Relaxed point defects in MgTa2O6 (P42/mnm)

Each is one defect in a periodic cell, named by the atoms that it adds and removes. Nearby atoms may have rearranged, and its site needn't be the most stable one. Unless it was free, the lattice is the bulk crystal's, which may come from another functional.

Ta in place of one O atom (Mg10O59Ta21, charge -1), loosely relaxed in r2SCAN:
90
Lattice="0 4.7242 9.1908 9.4484 -4.7242 0 4.7242 9.4484 0" pbc="T T T"
Ta 9.519 -2.423 0
O 7.765 -1.11 0.002
Mg 9.302 0.375 0
O 6.196 1.467 0.002
O 10.908 1.499 0.004
O 12.706 3.229 0.002
O 3.348 3.342 -0.001
O 7.994 3.257 0.002
Mg 4.735 4.761 0.007
Ta 2.367 2.293 1.396
Ta 7.105 -2.348 1.523
O 10.24 -1 1.454
O 13.329 5.664 1.471
O 5.635 -0.987 1.634
O 3.734 0.892 1.579
Ta 7.04 2.416 1.558
Ta 11.831 2.364 1.577
O 10.388 3.746 1.613
O 5.666 3.791 1.605
O 3.809 5.725 1.605
O 8.553 5.664 1.59
Ta 7.118 7.022 1.557
O 8.495 1.031 1.691
O 5.718 8.431 1.662
O 8.052 -1.424 2.993
Ta 4.707 -0.026 3.034
Ta 9.453 -0.019 3.045
O 10.904 1.344 2.98
O 1.422 1.407 3.046
O 6.108 1.41 2.974
O 3.274 3.386 3.002
O 8.017 3.351 3.002
O 6.177 6.086 2.986
O 10.902 6.094 2.998
O 8.038 8.012 3.018
O 3.295 8.101 2.965
Ta 4.65 4.699 3.073
Ta 9.485 4.725 3.058
Ta 4.812 9.485 3.08
O 3.855 0.904 4.599
O 8.551 0.881 4.574
Mg 2.374 2.356 4.565
Mg 7.082 2.359 4.594
O 0.894 3.812 4.593
O 5.607 3.819 4.607
O 10.345 3.803 4.602
O 8.578 5.619 4.623
O 3.846 5.664 4.605
O 13.303 5.652 4.578
Mg 2.393 7.11 4.631
Mg 7.079 7.065 4.599
Mg 11.825 7.083 4.589
O 5.604 8.527 4.593
O 10.344 8.516 4.583
Ta 9.521 0.043 6.117
O 10.851 1.413 6.133
Ta 4.722 4.714 6.146
Ta 9.464 4.699 6.137
Ta 4.649 9.426 6.15
Ta 9.488 9.459 6.112
O 6.181 1.372 6.195
O 3.315 3.302 6.175
O 8.054 3.296 6.19
O 6.117 6.141 6.219
O 10.911 6.063 6.218
O 3.269 8.116 6.194
O 8.02 8.074 6.195
O 12.744 8.093 6.222
O 6.175 10.814 6.199
O 0.987 3.708 7.519
O 8.495 5.747 7.502
O 5.637 3.743 7.556
O 3.732 5.622 7.609
Ta 7.062 7.14 7.635
Ta 11.819 7.103 7.628
O 5.665 8.514 7.589
O 10.392 8.47 7.581
O 8.554 10.387 7.598
O 3.808 10.452 7.592
Ta 7.127 11.749 7.613
O 8.604 0.939 7.718
Ta 7.104 2.387 7.666
O 10.241 3.721 7.74
Ta 2.368 7.019 7.795
O 3.268 3.225 9.188
Mg 4.735 4.688 9.187
Mg 9.483 9.424 9.187
O 6.199 10.901 9.186
O 10.958 10.902 9.187
Mg 4.854 13.746 9.189

Ta in place of one O atom (Mg10O59Ta21, charge -3), loosely relaxed in r2SCAN:
90
Lattice="0 4.7242 9.1908 9.4484 -4.7242 0 4.7242 9.4484 0" pbc="T T T"
O 7.833 -0.968 0.001
Mg 4.739 -0.029 -0.001
Mg 9.316 0.415 0.003
O 6.192 1.486 0.009
O 7.989 3.247 0.009
O 3.355 3.375 -0.001
Mg 4.738 4.769 0.009
Ta 7.121 -2.372 1.357
O 10.262 -1.002 1.446
Ta 2.379 2.287 1.368
O 13.349 5.673 1.485
O 5.649 -0.966 1.617
O 3.744 0.885 1.587
Ta 7.052 2.413 1.595
Ta 11.822 2.36 1.581
O 10.369 3.72 1.61
O 5.675 3.802 1.615
O 8.501 5.635 1.605
O 3.824 5.734 1.609
Ta 7.11 7.015 1.564
O 8.511 1.056 1.707
O 5.712 8.427 1.674
O 8.069 -1.426 3.005
Ta 4.73 -0.048 3.019
O 10.917 1.326 2.96
O 6.11 1.411 2.994
O 3.289 3.388 3.014
O 8.008 3.35 3.016
O 6.171 6.099 3.002
O 10.893 6.071 2.992
O 8.041 8.004 3.011
O 3.289 8.105 2.967
Ta 9.417 -0.075 3.05
O 1.424 1.404 3.061
Ta 4.643 4.7 3.078
Ta 9.519 4.756 3.058
Ta 4.804 9.508 3.077
Mg 11.813 7.073 4.54
O 3.856 0.896 4.587
O 8.554 0.885 4.571
Mg 2.385 2.355 4.553
Mg 7.088 2.363 4.648
O 0.907 3.816 4.599
O 5.611 3.814 4.611
O 10.35 3.797 4.597
O 8.58 5.621 4.62
O 3.855 5.661 4.616
O 13.296 5.653 4.586
Mg 2.398 7.102 4.631
Mg 7.087 7.073 4.604
O 5.607 8.532 4.594
O 10.336 8.498 4.579
Ta 9.523 0.068 6.115
O 10.861 1.412 6.114
Ta 9.421 4.65 6.137
Ta 4.648 9.412 6.145
Ta 9.515 9.487 6.107
O 6.171 1.346 6.195
O 3.325 3.292 6.178
O 8.068 3.298 6.181
Ta 4.753 4.694 6.168
O 10.921 6.047 6.225
O 6.119 6.145 6.216
O 3.281 8.116 6.182
O 8.008 8.073 6.195
O 12.738 8.099 6.206
O 6.167 10.826 6.187
O 0.982 3.706 7.506
O 8.511 5.775 7.49
O 5.649 3.762 7.577
O 3.743 5.613 7.605
Ta 7.071 7.142 7.632
Ta 11.821 7.102 7.598
O 10.372 8.446 7.576
O 5.673 8.523 7.592
O 8.501 10.358 7.58
O 3.823 10.459 7.588
Ta 7.121 11.745 7.599
O 8.622 0.949 7.698
O 10.262 3.72 7.743
Ta 7.121 2.358 7.831
Ta 2.379 7.008 7.823
Ta 9.47 2.331 9.19
O 3.253 3.226 9.188
O 10.926 6.228 9.188
O 12.716 7.953 9.186
Mg 9.426 9.388 9.183
O 10.736 10.849 9.187
O 6.187 10.912 9.186
Mg 4.881 13.769 9.189

Ta in place of one O atom (Mg10O59Ta21, charge +2, atomic moments summing to 0.6 μB), loosely relaxed in r2SCAN:
90
Lattice="0 4.7242 9.1908 9.4484 -4.7242 0 4.7242 9.4484 0" pbc="T T T"
Ta 9.721 -2.397 0.007
O 7.873 -1.312 0.001
Mg 4.75 -0.054 0
Mg 9.266 0.374 0.002
O 6.189 1.432 0.001
O 10.891 1.491 0
O 7.951 3.249 0.002
Mg 9.454 4.684 0.012
O 10.968 6.142 0.004
O 6.195 6.199 0.001
O 13.414 5.803 1.414
O 10.261 -1.018 1.451
Ta 7.029 2.379 1.544
Ta 7.134 7.063 1.548
Ta 6.994 -2.372 1.588
O 5.648 -0.999 1.618
O 3.789 0.871 1.57
Ta 2.558 2.327 1.553
Ta 11.795 2.369 1.56
O 10.351 3.729 1.63
O 5.627 3.762 1.612
O 3.793 5.719 1.579
O 8.536 5.673 1.605
O 5.724 8.468 1.644
O 8.478 1.018 1.702
O 12.75 3.418 2.918
O 8.043 -1.433 2.971
O 10.901 1.332 2.976
O 1.487 1.416 3.008
O 6.102 1.388 2.979
O 7.977 3.342 3.007
O 3.216 3.471 3.039
Ta 4.695 4.773 3.032
O 6.163 6.11 2.984
O 10.898 6.076 2.999
O 8.05 8.02 3.016
Ta 4.724 -0.031 3.113
Ta 9.462 -0.033 3.056
Ta 9.404 4.673 3.068
Ta 4.798 9.504 3.059
O 3.853 0.904 4.604
O 8.561 0.891 4.571
Mg 7.074 2.335 4.585
Mg 2.361 2.376 4.607
Mg 11.826 2.406 4.575
O 0.879 3.824 4.635
O 5.593 3.806 4.582
O 10.317 3.787 4.591
O 8.558 5.605 4.635
O 3.863 5.695 4.615
O 13.332 5.702 4.552
Mg 7.065 7.065 4.595
Mg 11.839 7.095 4.613
O 10.343 8.509 4.608
O 5.597 8.553 4.561
Ta 9.493 0.062 6.131
Ta 4.716 4.701 6.076
Ta 9.458 4.686 6.137
Ta 4.696 9.495 6.121
O 6.177 1.345 6.209
O 10.911 1.42 6.161
O 3.323 3.308 6.192
O 8.039 3.277 6.218
O 6.104 6.117 6.215
O 10.901 6.052 6.21
O 7.985 8.062 6.183
O 3.217 8.201 6.152
Ta 9.408 9.392 6.163
O 6.17 10.836 6.202
O 12.742 8.139 6.269
O 0.986 3.742 7.529
O 8.474 5.738 7.499
Ta 6.989 2.365 7.613
O 5.649 3.736 7.576
O 3.776 5.598 7.627
Ta 2.536 7.041 7.626
Ta 7.026 7.098 7.644
Ta 11.799 7.076 7.633
O 10.356 8.448 7.582
O 5.634 8.491 7.554
O 3.801 10.446 7.59
O 8.536 10.394 7.601
Ta 7.117 11.781 7.641
O 8.69 1.08 7.771
O 10.257 3.701 7.752
O 3.281 3.233 9.189
O 3.381 7.927 9.181
O 12.658 7.961 9.189
Mg 4.746 9.48 9.177
Mg 4.796 13.731 9.188

Ta in place of one O atom (Mg10O59Ta21, charge +4, atomic moments summing to 0.8 μB), loosely relaxed in r2SCAN:
90
Lattice="0 4.7242 9.1908 9.4484 -4.7242 0 4.7242 9.4484 0" pbc="T T T"
Ta 9.614 -2.413 0.04
Mg 9.258 0.399 0.008
O 10.886 1.47 0.003
O 7.95 3.239 0.002
Mg 9.45 4.679 0.02
O 6.21 6.217 0
O 10.971 6.16 0.009
O 8.744 -3.635 1.337
O 10.26 -1.037 1.434
Ta 7.013 2.374 1.534
Ta 7.174 7.07 1.538
Ta 6.905 -2.362 1.625
O 5.634 -0.984 1.601
O 3.8 0.92 1.571
Ta 2.619 2.388 1.593
Ta 11.779 2.357 1.566
O 10.344 3.718 1.634
O 5.614 3.759 1.61
O 3.798 5.722 1.584
O 8.555 5.682 1.615
O 5.741 8.474 1.621
O 8.468 1.016 1.711
O 1.48 1.427 2.949
O 12.76 3.427 2.898
O 8.042 -1.453 2.95
O 10.897 1.313 2.977
O 6.101 1.387 2.978
O 7.96 3.341 3.009
Ta 4.738 4.818 3.022
O 6.181 6.123 2.986
O 10.908 6.059 3.018
O 8.055 8.041 3.006
Ta 4.713 -0.004 3.145
Ta 9.436 -0.028 3.055
O 3.226 3.473 3.056
Ta 9.389 4.63 3.076
Ta 4.839 9.455 3.08
O 3.844 0.912 4.612
O 8.562 0.881 4.574
Mg 7.074 2.326 4.576
Mg 2.356 2.385 4.607
Mg 11.812 2.396 4.567
O 0.869 3.819 4.639
O 5.597 3.812 4.578
O 10.302 3.764 4.598
O 8.56 5.592 4.644
O 3.864 5.699 4.604
O 13.358 5.697 4.55
Mg 7.087 7.059 4.596
Mg 11.852 7.087 4.623
O 10.34 8.512 4.604
O 5.621 8.551 4.563
Ta 4.725 4.707 6.05
Ta 9.493 0.032 6.127
Ta 9.432 4.684 6.137
O 3.231 8.192 6.143
Ta 4.726 9.549 6.138
O 6.187 1.329 6.199
O 10.902 1.42 6.202
O 3.328 3.325 6.195
O 8.032 3.261 6.231
O 10.903 6.023 6.213
O 6.108 6.113 6.213
O 7.983 8.055 6.178
Ta 9.396 9.367 6.172
O 6.184 10.845 6.197
O 12.738 8.142 6.288
O 0.997 3.745 7.54
O 8.474 5.729 7.497
O 5.635 8.493 7.549
Ta 6.932 2.368 7.584
O 5.641 3.746 7.587
O 3.782 5.637 7.623
Ta 2.575 7.075 7.567
Ta 7.016 7.099 7.64
Ta 11.765 7.056 7.636
O 10.343 8.437 7.586
O 8.547 10.401 7.597
O 3.808 10.451 7.587
Ta 7.149 11.797 7.647
O 8.717 1.092 7.816
O 10.254 3.638 7.775
O 3.299 3.249 9.186
O 7.923 3.418 9.187
Mg 4.742 4.701 9.188
O 6.187 6.159 9.188
O 12.613 7.944 9.188
O 3.332 7.961 9.172
Mg 4.754 9.496 9.176
Mg 4.762 13.617 9.181

Ta in place of one O atom (Mg10O59Ta21, charge +6, atomic moments summing to 0.8 μB), loosely relaxed in r2SCAN:
90
Lattice="0 4.7242 9.1908 9.4484 -4.7242 0 4.7242 9.4484 0" pbc="T T T"
Ta 9.647 -2.353 0.005
O 3.347 -1.375 0.022
O 7.991 -1.292 0.005
Mg 4.745 0.079 0.002
Mg 9.469 4.699 0.012
O 11.027 6.171 0.003
O 6.256 6.341 0.029
Mg 4.727 8.907 0.018
O 8.779 -3.597 1.374
O 10.313 -1.101 1.517
Ta 11.724 2.285 1.497
Ta 6.996 2.43 1.538
O 5.551 3.75 1.531
O 3.759 5.651 1.547
Ta 6.934 -2.36 1.631
O 5.668 -0.964 1.608
O 10.36 3.703 1.61
O 8.591 5.737 1.598
Ta 7.252 7.158 1.586
O 5.792 8.586 1.64
O 3.861 0.993 1.675
O 8.463 1.026 1.73
Ta 2.487 2.28 1.93
O 12.751 3.375 2.859
O 6.187 6.165 2.938
O 8.047 -1.448 2.969
O 10.9 1.28 2.958
O 6.157 1.416 3.005
O 7.958 3.385 2.972
Ta 9.413 4.649 3.046
Ta 4.778 4.85 3.017
O 10.938 6.049 3.007
Ta 9.388 0.004 3.072
O 3.295 3.425 3.141
O 8.09 8.089 3.054
Ta 4.736 9.368 3.1
Ta 4.814 0.012 3.162
O 1.478 1.389 3.182
Mg 11.815 2.396 4.424
O 5.652 3.849 4.538
O 3.899 0.94 4.633
O 8.56 0.879 4.603
Mg 7.111 2.356 4.575
O 10.299 3.772 4.565
O 8.562 5.619 4.595
O 3.89 5.705 4.559
O 13.348 5.689 4.575
Mg 7.107 7.099 4.6
Mg 11.841 7.065 4.614
O 5.593 8.535 4.576
O 0.855 3.781 4.657
O 10.374 8.516 4.651
Mg 2.407 2.401 4.757
O 10.905 1.384 6.021
Ta 4.796 4.743 6.031
O 3.285 8.154 6.025
Ta 9.45 -0.085 6.12
Ta 9.397 4.715 6.085
Ta 4.769 9.588 6.145
O 6.219 1.337 6.205
O 8.053 3.266 6.229
O 3.367 3.385 6.224
O 10.906 6.01 6.175
O 6.152 6.148 6.171
O 7.955 8.128 6.202
Ta 9.4 9.398 6.17
O 12.743 8.082 6.287
O 6.198 10.866 6.288
Ta 2.483 7.022 7.251
O 8.466 5.762 7.444
O 3.864 5.75 7.519
Ta 6.93 2.386 7.572
O 1.041 3.825 7.57
O 5.674 3.785 7.589
Ta 11.71 7.02 7.617
Ta 7 7.141 7.631
O 10.357 8.432 7.589
O 5.553 8.473 7.618
O 3.753 10.368 7.608
O 8.591 10.459 7.62
O 10.316 3.632 7.688
Ta 7.235 11.876 7.7
O 8.795 1.121 7.84
Mg 9.116 5.205 9.176
O 10.829 6.144 9.169
O 6.242 6.155 9.184
O 2.21 6.773 9.186
O 12.627 7.866 9.165
O 7.958 7.983 9.188
Mg 4.898 9.68 9.172

Ta in place of one O atom (Mg10O59Ta21, charge -2, atomic moments summing to 0.7 μB), loosely relaxed in r2SCAN:
90
Lattice="0 4.7242 9.1908 9.4484 -4.7242 0 4.7242 9.4484 0" pbc="T T T"
Ta 9.479 -2.371 -0.001
O 7.838 -0.977 0.001
Mg 4.754 -0.037 0
Mg 9.305 0.429 0
O 6.193 1.485 0.008
O 7.98 3.247 0.008
O 3.322 3.323 -0.001
Mg 4.723 4.756 0.009
Ta 7.134 -2.381 1.361
Ta 2.396 2.274 1.428
O 10.262 -0.997 1.452
O 13.386 5.688 1.488
O 5.658 -0.978 1.619
O 3.75 0.88 1.588
Ta 7.043 2.416 1.594
Ta 11.81 2.359 1.573
O 10.366 3.719 1.609
O 5.657 3.796 1.612
O 8.502 5.643 1.603
O 3.812 5.729 1.601
Ta 7.117 7.022 1.562
O 8.505 1.057 1.707
O 5.72 8.442 1.668
O 8.07 -1.43 2.995
Ta 4.748 -0.062 3.029
Ta 9.416 -0.063 3.048
O 10.917 1.331 2.965
O 1.437 1.405 3.041
O 6.11 1.408 2.993
O 3.264 3.394 2.988
O 8.005 3.358 3.011
O 6.157 6.1 2.997
O 10.904 6.068 2.976
O 8.041 8.007 3.011
O 3.296 8.108 2.963
Ta 4.649 4.718 3.074
Ta 9.514 4.754 3.056
Ta 4.789 9.486 3.083
Mg 11.813 7.069 4.537
O 3.86 0.898 4.585
O 8.556 0.891 4.573
Mg 2.385 2.355 4.565
Mg 7.089 2.362 4.645
O 0.914 3.818 4.602
O 5.602 3.807 4.6
O 10.35 3.799 4.593
O 8.579 5.625 4.615
O 3.853 5.658 4.616
O 13.298 5.655 4.589
Mg 2.393 7.102 4.623
Mg 7.088 7.076 4.605
O 5.604 8.533 4.6
O 10.339 8.498 4.585
Ta 9.509 0.046 6.105
O 10.874 1.414 6.141
Ta 9.42 4.66 6.13
Ta 9.505 9.494 6.112
O 6.181 1.346 6.21
O 3.325 3.291 6.179
O 8.064 3.296 6.192
Ta 4.764 4.68 6.163
O 10.92 6.049 6.22
O 6.115 6.141 6.213
O 3.26 8.121 6.205
O 8.006 8.084 6.2
O 12.746 8.103 6.21
Ta 4.658 9.431 6.153
O 6.158 10.826 6.193
O 0.991 3.72 7.515
O 8.505 5.777 7.485
O 5.656 3.75 7.575
O 3.748 5.609 7.604
Ta 7.066 7.141 7.63
Ta 11.807 7.104 7.601
O 10.369 8.445 7.575
O 5.656 8.516 7.595
O 8.502 10.367 7.584
O 3.813 10.455 7.595
Ta 7.124 11.755 7.61
O 8.661 0.967 7.698
O 10.26 3.725 7.736
Ta 7.134 2.348 7.826
Ta 2.39 6.998 7.765
O 3.256 3.229 9.189
O 10.923 6.228 9.187
O 12.704 7.955 9.186
Mg 9.424 9.39 9.184
O 10.761 10.84 9.187
O 6.182 10.918 9.188
Mg 4.861 13.768 9.189

Ta in place of one Mg atom (Mg9O60Ta21, charge +3), loosely relaxed in r2SCAN:
90
Lattice="0 4.7242 9.1908 9.4484 -4.7242 0 4.7242 9.4484 0" pbc="T T T"
O 3.272 -1.461 0.001
O 3.236 3.242 0
Mg 4.731 4.733 0.022
Mg 9.468 4.694 0.002
O 6.206 6.193 0.003
Ta 7.008 -2.311 1.529
Ta 7.073 2.383 1.537
O 13.254 5.642 1.501
Ta 7.166 7.027 1.541
O 5.65 8.534 1.502
O 5.661 -0.946 1.601
O 10.405 -0.947 1.588
O 3.765 0.968 1.594
O 8.497 0.95 1.598
Ta 11.788 2.313 1.582
Ta 2.409 2.4 1.587
O 5.673 3.777 1.614
O 10.416 3.751 1.598
O 3.767 5.67 1.608
O 8.516 5.669 1.603
O 8.059 -1.447 2.972
Ta 9.42 -0.021 2.98
O 1.392 1.397 2.957
O 6.128 1.404 2.975
O 10.86 1.398 3.003
O 3.308 3.323 3.006
O 8.049 3.312 2.981
O 10.89 6.1 2.961
O 6.12 6.172 2.978
O 3.342 8.054 2.957
O 8.012 8.073 2.97
Ta 4.695 0.044 3.063
Ta 4.755 4.749 3.059
Ta 9.487 4.676 3.066
Ta 4.732 9.444 3.17
O 3.835 0.908 4.609
O 8.54 0.888 4.585
Mg 2.367 2.364 4.613
Mg 7.068 2.364 4.589
O 0.9 3.818 4.592
O 5.61 3.838 4.6
O 10.358 3.808 4.597
O 3.819 5.64 4.59
O 8.568 5.609 4.587
O 13.278 5.629 4.595
Mg 2.364 7.085 4.593
Mg 7.112 7.081 4.599
Mg 11.81 7.084 4.572
O 10.34 8.541 4.577
O 5.642 8.556 4.604
Ta 9.454 -0.005 6.024
Ta 9.418 4.699 6.131
Ta 4.697 4.772 6.122
Ta 9.478 9.404 6.12
O 6.164 1.374 6.216
O 10.836 1.393 6.229
O 3.287 3.349 6.224
O 8.056 3.276 6.208
O 6.13 6.135 6.205
O 10.869 6.125 6.18
O 3.317 8.05 6.183
O 8.05 8.043 6.211
O 12.785 8.049 6.229
Ta 4.752 9.478 6.207
O 6.116 10.896 6.215
Ta 7.01 2.415 7.644
O 5.66 3.778 7.583
O 10.409 3.777 7.578
O 3.762 5.697 7.588
O 8.504 5.672 7.572
Ta 2.39 7.134 7.602
Ta 11.764 7.052 7.598
O 5.68 8.498 7.585
O 10.411 8.482 7.593
O 3.771 10.394 7.601
O 8.515 10.395 7.584
O 8.524 0.915 7.685
O 0.923 3.805 7.685
Ta 7.101 7.069 7.653
Ta 7.172 11.763 7.657
Ta 9.448 0.004 9.189
O 7.97 3.255 9.184
Mg 9.447 4.714 9.166
Mg 4.708 4.756 9.185
O 1.417 6.154 9.189
O 6.192 6.191 9.188
O 10.941 6.205 9.186
O 7.984 7.983 9.189
O 12.76 8.016 9.188
O 10.904 10.909 9.187

Ta in place of one Mg atom (Mg9O60Ta21, charge +2, atomic moments summing to 0.8 μB), loosely relaxed in r2SCAN:
90
Lattice="0 4.7242 9.1908 9.4484 -4.7242 0 4.7242 9.4484 0" pbc="T T T"
O 3.28 -1.469 0.004
Ta 0.001 0.001 -0.001
O 1.415 1.442 0.002
O 6.191 1.467 0.001
O 10.932 1.481 0
Mg 4.73 4.734 0.017
Ta 7.029 -2.323 1.537
Ta 7.075 2.376 1.539
O 13.221 5.636 1.508
Ta 7.161 7.039 1.536
O 5.644 8.517 1.508
O 5.666 -0.945 1.607
O 10.413 -0.937 1.594
O 8.494 0.947 1.6
O 3.765 0.958 1.595
Ta 11.788 2.315 1.586
Ta 2.406 2.398 1.575
O 5.678 3.78 1.608
O 10.417 3.762 1.592
O 3.764 5.663 1.605
O 8.507 5.661 1.606
O 8.057 -1.444 2.984
Ta 9.422 -0.024 2.994
O 1.393 1.403 2.954
O 6.126 1.415 2.98
O 10.856 1.413 3.006
O 3.317 3.319 3.001
O 8.051 3.307 2.985
O 10.88 6.109 2.972
O 6.118 6.17 2.978
O 3.339 8.048 2.958
O 8.013 8.064 2.972
Ta 4.704 0.034 3.057
Ta 4.755 4.744 3.056
Ta 9.483 4.679 3.061
Ta 4.726 9.453 3.15
O 3.835 0.905 4.606
O 8.538 0.887 4.592
Mg 2.374 2.363 4.604
Mg 7.071 2.364 4.592
O 0.911 3.821 4.587
O 5.614 3.84 4.601
O 10.359 3.813 4.597
O 3.818 5.635 4.59
O 8.562 5.608 4.586
O 13.268 5.625 4.598
Mg 2.364 7.086 4.593
Mg 7.106 7.083 4.595
Mg 11.804 7.084 4.582
O 10.342 8.542 4.58
O 5.639 8.562 4.595
Ta 9.455 -0.009 6.033
Ta 9.42 4.704 6.132
Ta 4.696 4.769 6.127
Ta 9.471 9.412 6.127
O 6.163 1.384 6.214
O 10.839 1.4 6.228
O 3.297 3.339 6.215
O 8.058 3.279 6.209
O 6.127 6.141 6.202
O 10.86 6.129 6.185
O 3.321 8.036 6.18
O 8.052 8.033 6.207
O 12.785 8.044 6.233
Ta 4.753 9.476 6.196
O 6.119 10.892 6.203
Ta 7.015 2.406 7.65
O 5.67 3.786 7.581
O 10.413 3.784 7.582
O 3.76 5.686 7.595
O 8.498 5.669 7.579
Ta 2.39 7.133 7.6
Ta 11.768 7.051 7.611
O 5.683 8.501 7.586
O 10.412 8.49 7.592
O 3.763 10.386 7.594
O 8.511 10.393 7.579
Ta 7.15 11.771 7.649
O 8.534 0.93 7.677
O 0.956 3.813 7.678
Ta 7.1 7.074 7.65
O 7.973 3.257 9.189
Mg 4.713 4.748 9.188
Mg 9.447 4.713 9.17
O 3.245 7.967 9.187
O 7.986 7.981 9.186
O 12.761 8.007 9.184
Mg 9.464 9.425 9.189
O 6.204 10.915 9.188
O 10.897 10.916 9.183

One Mg vacancy (Mg19O120Ta40, charge -2), relaxed in r2SCAN:
179
Lattice="4.7242 9.4484 -9.1908 4.7242 9.4484 9.1908 9.4484 -4.7242 -9.1908" pbc="T T T"
O 13.155 5.741 -16.653
O 12.758 3.31 -15.384
Ta 14.168 4.72 -15.412
Mg 11.808 2.364 -13.796
O 13.274 5.625 -13.78
Mg 11.82 7.087 -13.788
O 15.067 8.55 -13.79
O 10.857 1.41 -12.18
O 12.762 3.314 -12.177
Ta 9.45 4.731 -12.243
O 10.859 6.135 -12.181
O 12.769 8.046 -12.177
Ta 14.189 9.468 -12.241
O 10.395 -0.956 -10.803
O 10.405 3.766 -10.801
O 8.512 5.66 -10.797
O 13.222 5.677 -10.799
O 10.417 8.499 -10.795
O 15.125 8.493 -10.799
O 13.215 10.401 -10.797
Ta 11.813 2.361 -10.738
Ta 7.089 7.083 -10.726
Ta 11.834 7.079 -10.736
Ta 16.563 11.84 -10.71
Mg 9.453 0.001 -9.191
O 10.916 1.461 -9.191
O 7.983 3.263 -9.191
O 12.707 3.26 -9.191
Mg 9.46 4.722 -9.191
O 6.203 6.171 -9.191
O 10.919 6.192 -9.191
O 8.003 7.969 -9.191
O 12.72 7.986 -9.191
Mg 9.456 9.446 -9.191
Mg 14.176 9.451 -9.191
O 10.909 10.918 -9.191
O 15.618 10.896 -9.191
O 17.4 12.675 -9.19
Ta 7.09 7.086 -7.654
Ta 16.552 11.834 -7.677
O 10.394 -0.956 -7.579
O 8.501 0.964 -7.589
Ta 7.086 2.363 -7.646
Ta 11.813 2.362 -7.645
O 5.671 3.762 -7.589
O 10.405 3.766 -7.581
O 8.512 5.66 -7.584
O 13.222 5.677 -7.582
Ta 11.833 7.078 -7.646
O 10.417 8.499 -7.586
O 15.124 8.493 -7.582
O 8.492 10.393 -7.581
O 13.215 10.401 -7.584
Ta 11.811 11.812 -7.644
O 15.128 13.23 -7.581
O 5.741 8.433 -7.464
O 8.007 -1.36 -6.196
O 6.132 1.413 -6.202
O 10.858 1.41 -6.202
O 8.04 3.313 -6.202
O 12.762 3.315 -6.204
O 6.165 6.086 -6.197
O 10.859 6.134 -6.201
O 8.086 8.004 -6.194
O 12.768 8.045 -6.204
O 6.137 10.861 -6.194
O 10.86 10.857 -6.205
O 15.579 10.853 -6.207
O 8.04 12.768 -6.208
O 12.762 12.766 -6.204
Ta 9.441 -0.003 -6.137
Ta 4.732 4.73 -6.138
Ta 9.448 4.732 -6.138
Ta 9.448 9.437 -6.144
Ta 14.185 9.467 -6.14
Ta 14.174 14.189 -6.143
O 5.633 -0.889 -4.6
O 3.826 0.896 -4.586
O 8.557 0.91 -4.592
Mg 7.086 2.363 -4.593
Mg 11.809 2.365 -4.586
O 5.617 3.816 -4.592
O 10.346 3.829 -4.586
O 3.83 5.624 -4.599
O 8.54 5.615 -4.599
O 13.275 5.626 -4.601
Mg 7.077 7.087 -4.597
Mg 11.82 7.086 -4.593
O 5.622 8.548 -4.59
O 15.067 8.55 -4.592
O 10.357 8.559 -4.591
O 8.551 10.345 -4.604
O 13.28 10.358 -4.598
Mg 7.088 11.809 -4.605
Mg 11.811 11.811 -4.598
O 10.34 13.264 -4.599
O 15.071 13.278 -4.604
O 13.264 15.063 -4.591
Ta 4.712 4.708 -3.051
Ta 4.724 9.449 -3.104
Ta 9.449 9.442 -3.053
Ta 14.165 9.443 -3.053
Ta 9.457 14.177 -3.053
O 3.362 -1.445 -2.997
Ta 4.723 -0.015 -3.048
O 6.135 1.408 -2.986
O 10.857 1.406 -2.983
O 3.318 3.321 -2.983
O 8.037 3.317 -2.985
O 12.76 3.313 -2.997
Ta 9.449 4.737 -3.047
O 6.129 6.129 -2.987
O 10.811 6.169 -2.997
O 8.038 8.04 -2.99
O 12.732 8.087 -2.993
O 6.135 10.859 -2.986
O 10.857 10.861 -2.989
O 8.04 12.764 -2.988
O 12.765 12.761 -2.988
O 10.89 15.534 -2.994
O 13.156 5.741 -1.726
O 3.769 0.944 -1.609
O 5.682 3.773 -1.606
O 10.405 3.782 -1.609
O 3.773 5.68 -1.608
O 8.481 5.675 -1.605
O 5.675 8.497 -1.609
O 10.385 8.514 -1.607
O 8.492 10.407 -1.61
O 13.226 10.412 -1.601
O 10.396 13.21 -1.602
O 8.503 15.13 -1.611
Ta 2.345 2.341 -1.514
Ta 7.086 2.361 -1.547
Ta 7.065 7.096 -1.544
Ta 11.807 7.088 -1.536
Ta 7.084 11.812 -1.546
Ta 11.811 11.811 -1.544
O 1.497 1.498 -0.001
O 3.279 3.278 0
O 7.988 3.256 0
Mg 4.721 4.723 0
Mg 9.441 4.728 0
O 6.177 6.188 0
O 10.894 6.205 0
O 7.978 7.982 0
O 12.694 8.003 0
Mg 4.724 9.449 0
Mg 9.437 9.452 0
O 6.19 10.914 0
O 10.914 10.911 0
O 7.981 12.713 0
Mg 9.444 14.173 0
Ta 2.334 2.333 1.518
Ta 7.062 7.095 1.546
Ta 11.809 7.09 1.536
Ta 7.083 11.813 1.547
O 5.682 3.773 1.606
O 3.772 5.681 1.609
O 8.48 5.675 1.605
O 5.675 8.497 1.608
O 10.385 8.514 1.607
O 8.492 10.408 1.61
O 8.502 15.13 1.612
O 6.128 6.128 2.986
O 10.81 6.171 2.997
O 8.038 8.039 2.991
O 6.135 10.86 2.986
O 8.04 12.764 2.989
Ta 4.708 4.705 3.05
Ta 4.724 9.449 3.105
Ta 9.448 9.443 3.052
O 3.83 5.624 4.599
Mg 7.077 7.087 4.598
O 5.623 8.549 4.589
Mg 7.089 11.81 4.605
Ta 4.729 9.454 6.222
O 6.139 10.864 6.194
O 5.742 8.432 7.462
